Relaxed structures from a DFT study of Ta on Au's site at the top of the slip by 1/6[11-2] on (111) in Au (Fm-3m)

They can include metastable forms and reference structures, such as a clean host or a free molecule. Learned potentials proposed many of the starting structures, and made any amorphous part.

A guest at one site (Au107Ta), relaxed in r2SCAN with the slip held:
108
Lattice="8.7494 -5.0515 0 0 10.1029 0 0.802 0.4631 21.5242" pbc="T T T"
Au 5.834 -1.685 1.134
Au 8.749 -1.683 1.14
Au 1.459 0.842 1.144
Au 4.375 0.841 1.141
Au 7.292 0.842 1.13
Au 2.916 3.368 1.141
Au 5.831 3.367 1.137
Au 8.748 3.371 1.146
Au 1.458 5.894 1.134
Au 4.375 5.894 1.13
Au 7.293 5.89 1.146
Au 2.917 8.419 1.14
Au 8.751 -3.368 3.527
Au 4.369 -0.84 3.53
Au 7.291 -0.84 3.511
Au 2.917 1.684 3.526
Au 5.836 1.681 3.512
Au 8.746 1.684 3.514
Au 1.457 4.203 3.53
Au 4.374 4.214 3.512
Au 7.297 4.213 3.538
Au 2.918 6.734 3.511
Au 5.832 6.732 3.514
Au 1.459 9.262 3.527
Au 7.258 -2.508 5.88
Au 2.896 0.014 5.939
Au 5.823 0.008 5.907
Au 8.743 -0.009 5.903
Au 1.461 2.501 5.939
Au 4.408 2.545 5.879
Au 7.3 2.529 5.909
Au 2.918 5.039 5.907
Au 5.84 5.058 5.909
Au 1.457 7.54 5.88
Au 4.363 7.576 5.903
Au 8.779 5.068 5.952
Au 5.824 -1.682 8.294
Au 8.762 -1.714 8.282
Ta 1.465 0.846 8.289
Au 4.317 0.84 8.304
Au 7.285 0.851 8.29
Au 2.885 3.319 8.304
Au 5.833 3.368 8.294
Au 8.793 3.41 8.3
Au 1.456 5.885 8.294
Au 4.379 5.884 8.29
Au 7.35 5.91 8.3
Au 2.897 8.445 8.282
Au 2.242 -0.363 10.693
Au 8.095 -0.379 10.738
Au 0.807 2.123 10.693
Au 6.638 2.146 10.747
Au 5.178 4.676 10.747
Au 3.719 7.2 10.738
Au 6.625 -2.899 10.755
Au 5.186 -0.384 10.76
Au 3.728 2.152 10.762
Au 2.261 4.683 10.76
Au 8.091 4.671 10.756
Au 0.802 7.187 10.755
Au 5.179 -2.065 13.141
Au 8.098 -2.056 13.133
Au 0.807 0.466 13.134
Au 3.713 0.453 13.134
Au 6.635 0.466 13.139
Au 2.249 2.989 13.134
Au 5.169 2.984 13.13
Au 8.095 2.99 13.141
Au 0.801 5.517 13.141
Au 3.721 5.514 13.139
Au 6.637 5.515 13.141
Au 2.268 8.041 13.133
Au 8.094 -3.747 15.516
Au 3.717 -1.221 15.52
Au 6.631 -1.219 15.524
Au 2.263 1.306 15.515
Au 5.18 1.308 15.518
Au 8.094 1.303 15.524
Au 0.801 3.83 15.52
Au 3.723 3.832 15.518
Au 6.632 3.829 15.513
Au 2.26 6.352 15.524
Au 5.176 6.358 15.524
Au 0.802 8.883 15.516
Au 6.635 -2.903 17.9
Au 2.261 -0.377 17.896
Au 5.172 -0.376 17.902
Au 8.091 -0.381 17.905
Au 0.804 2.146 17.896
Au 3.717 2.146 17.896
Au 6.637 2.151 17.902
Au 2.261 4.667 17.902
Au 5.181 4.672 17.902
Au 8.094 4.673 17.895
Au 0.804 7.198 17.9
Au 3.716 7.197 17.905
Au 5.178 -2.06 20.28
Au 8.097 -2.068 20.281
Au 0.801 0.463 20.283
Au 3.716 0.464 20.288
Au 6.634 0.462 20.28
Au 2.26 2.986 20.288
Au 5.174 2.987 20.279
Au 8.093 2.991 20.282
Au 0.805 5.514 20.28
Au 3.717 5.514 20.28
Au 6.637 5.513 20.282
Au 2.257 8.046 20.281

A guest at one site (Au107Ta), relaxed in r2SCAN with the slip held:
108
Lattice="8.7494 -5.0515 0 0 10.1029 0 0.802 0.4631 21.5242" pbc="T T T"
Au 5.835 -1.687 1.128
Au 8.746 -1.686 1.129
Au 7.286 0.844 1.149
Au 5.83 3.366 1.148
Au 8.755 3.367 1.131
Au 1.457 5.897 1.128
Au 4.374 5.888 1.149
Au 7.293 5.898 1.131
Au 2.913 8.418 1.129
Au 1.464 0.845 1.154
Au 4.375 0.843 1.152
Au 2.917 3.368 1.152
Au 8.76 -3.355 3.526
Au 4.374 -0.886 3.495
Au 7.274 -0.841 3.524
Au 8.739 1.695 3.523
Au 1.42 4.231 3.495
Au 7.328 4.231 3.492
Au 2.908 6.72 3.524
Au 5.838 6.72 3.523
Au 1.474 9.264 3.526
Au 2.944 1.7 3.567
Au 5.812 1.698 3.563
Au 4.376 4.185 3.563
Au 7.29 -2.524 5.902
Au 2.938 0.039 5.906
Au 5.808 0.041 5.904
Au 8.749 0 5.902
Au 1.503 2.524 5.906
Ta 4.376 2.527 5.907
Au 7.247 2.526 5.902
Au 2.94 5.009 5.904
Au 5.811 5.013 5.902
Au 8.749 5.051 5.903
Au 1.46 7.575 5.902
Au 4.375 7.576 5.902
Au 5.842 -1.666 8.287
Au 8.765 -1.692 8.29
Au 1.408 0.813 8.322
Au 7.33 0.82 8.322
Au 4.37 0.872 8.254
Au 2.94 3.348 8.254
Au 8.739 3.349 8.285
Au 5.81 3.355 8.252
Au 1.478 5.892 8.287
Au 4.375 5.938 8.322
Au 7.27 5.894 8.285
Au 2.917 8.437 8.29
Au 6.63 -2.904 10.745
Au 5.177 -0.372 10.737
Au 3.714 2.144 10.737
Au 6.637 2.153 10.741
Au 2.267 4.669 10.737
Au 5.183 4.671 10.741
Au 8.091 4.671 10.734
Au 0.8 7.194 10.745
Au 2.263 -0.382 10.758
Au 8.098 -0.389 10.759
Au 0.8 2.151 10.758
Au 3.712 7.208 10.759
Au 5.178 -2.065 13.144
Au 8.089 -2.064 13.147
Au 0.796 0.46 13.132
Au 3.721 0.465 13.133
Au 6.636 0.461 13.133
Au 2.264 2.99 13.133
Au 5.179 2.99 13.127
Au 8.096 2.989 13.137
Au 0.801 5.517 13.144
Au 3.718 5.516 13.133
Au 6.637 5.516 13.137
Au 2.257 8.038 13.147
Au 8.097 -3.747 15.524
Au 3.72 -1.22 15.516
Au 6.632 -1.22 15.526
Au 2.261 1.305 15.51
Au 5.178 1.308 15.512
Au 8.087 1.307 15.523
Au 0.803 3.832 15.516
Au 3.722 3.83 15.512
Au 6.634 3.83 15.512
Au 5.176 6.35 15.523
Au 2.259 6.353 15.526
Au 0.803 8.886 15.524
Au 6.634 -2.906 17.899
Au 2.261 -0.375 17.901
Au 5.174 -0.373 17.899
Au 8.095 -0.377 17.898
Au 0.806 2.146 17.901
Au 3.717 2.146 17.898
Au 6.633 2.149 17.908
Au 2.265 4.667 17.899
Au 5.178 4.669 17.908
Au 8.089 4.67 17.899
Au 0.8 7.198 17.899
Au 3.721 7.199 17.898
Au 5.176 -2.062 20.276
Au 8.094 -2.063 20.27
Au 0.8 0.462 20.278
Au 3.719 0.468 20.289
Au 6.635 0.464 20.284
Au 2.265 2.987 20.289
Au 5.175 2.988 20.287
Au 8.092 2.988 20.289
Au 0.802 5.513 20.276
Au 3.719 5.514 20.284
Au 6.634 5.514 20.289
Au 2.26 8.041 20.27

A guest at one site (Au107Ta), relaxed in r2SCAN with the slip held:
108
Lattice="8.7494 -5.0515 0 0 10.1029 0 0.802 0.4631 21.5242" pbc="T T T"
Au 5.817 -1.683 1.142
Au 8.713 -1.664 1.113
Au 7.282 0.852 1.142
Au 5.868 3.388 1.11
Au 8.764 3.37 1.145
Au 1.451 5.88 1.142
Au 4.379 5.88 1.142
Au 7.301 5.904 1.145
Au 2.916 8.377 1.113
Au 1.484 0.857 1.182
Au 4.354 0.855 1.181
Au 2.918 3.343 1.181
Au 8.794 -3.368 3.522
Au 4.352 -0.802 3.521
Au 7.291 -0.842 3.52
Ta 2.917 1.684 3.523
Au 5.788 1.685 3.519
Au 8.75 1.684 3.521
Au 1.481 4.17 3.521
Au 4.353 4.171 3.519
Au 7.291 4.21 3.521
Au 2.916 6.735 3.52
Au 5.833 6.735 3.521
Au 1.48 9.3 3.522
Au 7.3 -2.536 5.9
Au 2.915 0.025 5.862
Au 5.869 -0.021 5.929
Au 8.764 -0.001 5.899
Au 1.48 2.512 5.862
Au 4.351 2.512 5.861
Au 7.282 2.514 5.897
Au 5.818 5.049 5.897
Au 8.714 5.031 5.933
Au 2.916 5.094 5.929
Au 1.454 7.59 5.9
Au 4.381 7.59 5.899
Au 5.834 -1.688 8.306
Au 8.754 -1.687 8.282
Au 1.462 0.844 8.286
Au 4.374 0.842 8.283
Au 7.294 0.842 8.302
Au 2.916 3.367 8.283
Au 5.829 3.365 8.278
Au 8.748 3.363 8.302
Au 1.456 5.897 8.306
Au 4.376 5.896 8.302
Au 7.287 5.894 8.302
Au 2.916 8.425 8.282
Au 2.259 -0.378 10.741
Au 5.177 -0.377 10.748
Au 8.094 -0.378 10.75
Au 0.802 2.145 10.741
Au 3.72 2.148 10.739
Au 6.636 2.148 10.745
Au 2.262 4.672 10.748
Au 5.179 4.673 10.745
Au 3.72 7.198 10.75
Au 6.634 -2.905 10.757
Au 8.089 4.67 10.751
Au 0.801 7.198 10.757
Au 5.174 -2.063 13.143
Au 8.095 -2.061 13.133
Au 0.802 0.463 13.131
Au 3.719 0.466 13.131
Au 6.63 0.465 13.14
Au 2.264 2.988 13.131
Au 5.176 2.988 13.13
Au 8.094 2.991 13.144
Au 0.801 5.512 13.143
Au 3.718 5.509 13.14
Au 6.637 5.514 13.144
Au 2.263 8.041 13.133
Au 8.097 -3.747 15.519
Au 3.716 -1.214 15.517
Au 6.637 -1.219 15.517
Au 2.258 1.304 15.516
Au 5.174 1.307 15.527
Au 8.091 1.304 15.518
Au 0.806 3.826 15.517
Au 3.719 3.827 15.527
Au 6.63 3.828 15.518
Au 2.263 6.357 15.517
Au 5.175 6.355 15.518
Au 0.803 8.886 15.519
Au 6.635 -2.905 17.889
Au 2.261 -0.375 17.907
Au 5.177 -0.378 17.903
Au 8.094 -0.38 17.894
Au 0.806 2.145 17.907
Au 3.717 2.146 17.905
Au 6.634 2.146 17.907
Au 2.261 4.672 17.903
Au 5.176 4.672 17.907
Au 8.091 4.671 17.895
Au 0.802 7.199 17.889
Au 3.718 7.2 17.894
Au 5.179 -2.066 20.271
Au 8.09 -2.065 20.272
Au 0.807 0.466 20.295
Au 3.72 0.464 20.293
Au 6.63 0.465 20.291
Au 2.262 2.99 20.293
Au 5.174 2.987 20.29
Au 8.098 2.988 20.274
Au 0.801 5.518 20.271
Au 3.718 5.509 20.291
Au 6.636 5.519 20.274
Au 2.256 8.039 20.272

A guest at one site (Au107Ta), relaxed in r2SCAN with the slip held:
108
Lattice="8.7494 -5.0515 0 0 10.1029 0 0.802 0.4631 21.5242" pbc="T T T"
Au 5.833 -1.684 1.14
Au 8.772 -1.723 1.14
Ta 1.458 0.842 1.14
Au 4.33 0.842 1.139
Au 7.291 0.842 1.14
Au 2.895 3.329 1.139
Au 5.833 3.368 1.139
Au 8.772 3.407 1.14
Au 1.458 5.893 1.14
Au 4.375 5.893 1.14
Au 7.336 5.893 1.14
Au 2.894 8.458 1.14
Au 8.77 -3.381 3.48
Au 4.412 -0.862 3.547
Au 7.306 -0.842 3.518
Au 2.891 1.669 3.48
Au 5.824 1.673 3.515
Au 8.745 1.698 3.518
Au 4.361 4.207 3.515
Au 7.256 4.189 3.55
Au 1.459 4.252 3.547
Au 2.923 6.748 3.518
Au 5.843 6.725 3.518
Au 1.457 9.286 3.48
Au 7.296 -2.528 5.893
Au 2.916 0 5.892
Au 5.835 0.002 5.913
Au 8.746 0.003 5.913
Au 1.458 2.526 5.892
Au 4.37 2.523 5.891
Au 7.289 2.521 5.912
Au 2.92 5.052 5.913
Au 5.828 5.052 5.912
Au 8.753 5.053 5.897
Au 1.459 7.582 5.893
Au 4.376 7.572 5.913
Au 5.83 -1.684 8.299
Au 8.748 -1.684 8.288
Au 1.459 0.843 8.287
Au 4.372 0.843 8.288
Au 7.29 0.844 8.304
Au 2.916 3.365 8.288
Au 5.836 3.37 8.297
Au 8.753 3.368 8.289
Au 1.457 5.891 8.299
Au 4.375 5.891 8.304
Au 7.293 5.896 8.289
Au 2.916 8.418 8.288
Au 6.636 -2.903 10.746
Au 2.259 -0.376 10.741
Au 5.173 -0.375 10.749
Au 8.095 -0.382 10.75
Au 0.804 2.144 10.741
Au 3.717 2.146 10.741
Au 2.262 4.668 10.749
Au 8.092 4.672 10.742
Au 0.804 7.198 10.746
Au 3.717 7.201 10.75
Au 6.635 2.15 10.752
Au 5.179 4.671 10.752
Au 5.178 -2.06 13.134
Au 8.098 -2.068 13.134
Au 0.8 0.462 13.135
Au 3.717 0.466 13.144
Au 6.634 0.462 13.135
Au 2.262 2.986 13.144
Au 5.172 2.986 13.136
Au 8.094 2.991 13.138
Au 0.805 5.514 13.134
Au 3.717 5.514 13.135
Au 6.638 5.514 13.138
Au 2.258 8.046 13.134
Au 8.097 -3.748 15.526
Au 3.719 -1.22 15.521
Au 6.636 -1.222 15.512
Au 2.259 1.304 15.522
Au 5.176 1.304 15.526
Au 8.093 1.305 15.508
Au 0.803 3.831 15.521
Au 3.717 3.83 15.526
Au 6.633 3.83 15.514
Au 2.259 6.358 15.512
Au 5.177 6.356 15.508
Au 0.803 8.886 15.526
Au 6.632 -2.907 17.891
Au 2.262 -0.378 17.912
Au 5.172 -0.377 17.909
Au 8.092 -0.375 17.89
Au 0.804 2.147 17.912
Au 3.716 2.145 17.908
Au 6.64 2.146 17.892
Au 2.259 4.668 17.909
Au 5.178 4.677 17.892
Au 8.098 4.676 17.913
Au 0.798 7.197 17.891
Au 3.721 7.196 17.89
Au 5.161 -2.062 20.286
Au 8.056 -2.042 20.256
Au 0.828 0.478 20.324
Au 3.698 0.477 20.324
Au 6.625 0.473 20.285
Au 2.262 2.964 20.324
Au 5.212 3.009 20.254
Au 8.108 2.991 20.288
Au 0.795 5.501 20.286
Au 3.723 5.501 20.285
Au 6.644 5.526 20.288
Au 2.26 7.998 20.256

A guest at one site (Au107Ta), relaxed in r2SCAN with the slip held:
108
Lattice="8.7494 -5.0515 0 0 10.1029 0 0.802 0.4631 21.5242" pbc="T T T"
Au 5.848 -1.685 1.136
Au 1.433 0.827 1.097
Au 4.365 0.83 1.134
Au 7.287 0.855 1.137
Au 2.902 3.365 1.134
Au 8.748 3.393 1.099
Au 1.465 5.907 1.136
Au 4.384 5.883 1.137
Au 7.312 5.88 1.099
Au 8.75 -1.642 1.166
Au 5.798 3.347 1.169
Au 2.953 8.399 1.166
Au 8.748 -3.369 3.51
Au 4.378 -0.84 3.531
Au 7.289 -0.839 3.532
Au 2.911 1.681 3.508
Au 5.831 1.679 3.529
Au 8.75 1.689 3.513
Au 1.462 4.211 3.531
Au 4.37 4.21 3.529
Au 7.293 4.211 3.514
Au 2.918 6.732 3.532
Au 5.838 6.733 3.513
Au 1.457 9.26 3.51
Au 7.291 -2.527 5.901
Au 2.914 0.002 5.896
Au 5.833 0 5.914
Au 8.75 -0.001 5.909
Au 1.459 2.522 5.896
Au 4.376 2.527 5.908
Au 7.292 2.526 5.897
Au 2.916 5.051 5.914
Au 5.833 5.052 5.897
Au 8.751 5.053 5.899
Au 1.457 7.578 5.901
Au 4.374 7.578 5.909
Au 5.83 -1.687 8.295
Au 8.75 -1.69 8.295
Au 1.463 0.845 8.292
Au 4.373 0.844 8.294
Au 7.292 0.841 8.295
Au 2.917 3.365 8.294
Au 5.838 3.37 8.293
Au 8.748 3.371 8.287
Au 1.454 5.893 8.295
Au 4.374 5.895 8.295
Au 7.293 5.891 8.287
Au 2.912 8.423 8.295
Au 6.64 -2.908 10.745
Au 5.177 -0.38 10.745
Au 8.097 -0.378 10.745
Au 3.714 2.144 10.747
Au 6.634 2.149 10.746
Au 2.259 4.674 10.745
Au 5.178 4.671 10.746
Au 8.088 4.67 10.748
Au 0.801 7.204 10.745
Au 3.721 7.202 10.745
Au 2.258 -0.376 10.753
Au 0.803 2.144 10.753
Au 5.178 -2.064 13.131
Au 8.094 -2.064 13.139
Au 0.8 0.462 13.141
Au 3.718 0.463 13.143
Au 6.635 0.463 13.126
Au 2.26 2.988 13.143
Au 5.175 2.988 13.132
Au 8.093 2.992 13.144
Au 0.802 5.516 13.131
Au 3.719 5.515 13.126
Au 6.638 5.512 13.144
Au 2.26 8.042 13.139
Au 8.095 -3.746 15.53
Au 3.714 -1.219 15.527
Au 6.634 -1.217 15.508
Au 2.258 1.304 15.526
Au 5.181 1.304 15.511
Au 8.089 1.303 15.509
Au 0.801 3.826 15.527
Au 3.72 3.835 15.511
Au 6.64 3.834 15.532
Au 2.263 6.354 15.508
Au 5.173 6.354 15.509
Au 0.803 8.883 15.53
Au 6.598 -2.884 17.874
Au 2.239 -0.365 17.941
Au 5.167 -0.369 17.903
Au 8.087 -0.392 17.904
Au 0.803 2.122 17.941
Au 6.65 2.149 17.906
Au 3.754 2.167 17.871
Au 2.264 4.659 17.903
Au 5.186 4.684 17.906
Au 8.119 4.687 17.943
Au 0.801 7.156 17.874
Au 3.704 7.199 17.904
Au 5.177 -2.063 20.282
Au 8.116 -2.103 20.282
Ta 0.802 0.463 20.282
Au 3.674 0.464 20.281
Au 6.635 0.463 20.282
Au 2.239 2.95 20.281
Au 5.177 2.989 20.282
Au 8.115 3.028 20.284
Au 0.802 5.515 20.282
Au 3.718 5.515 20.282
Au 6.679 5.514 20.284
Au 2.237 8.08 20.282
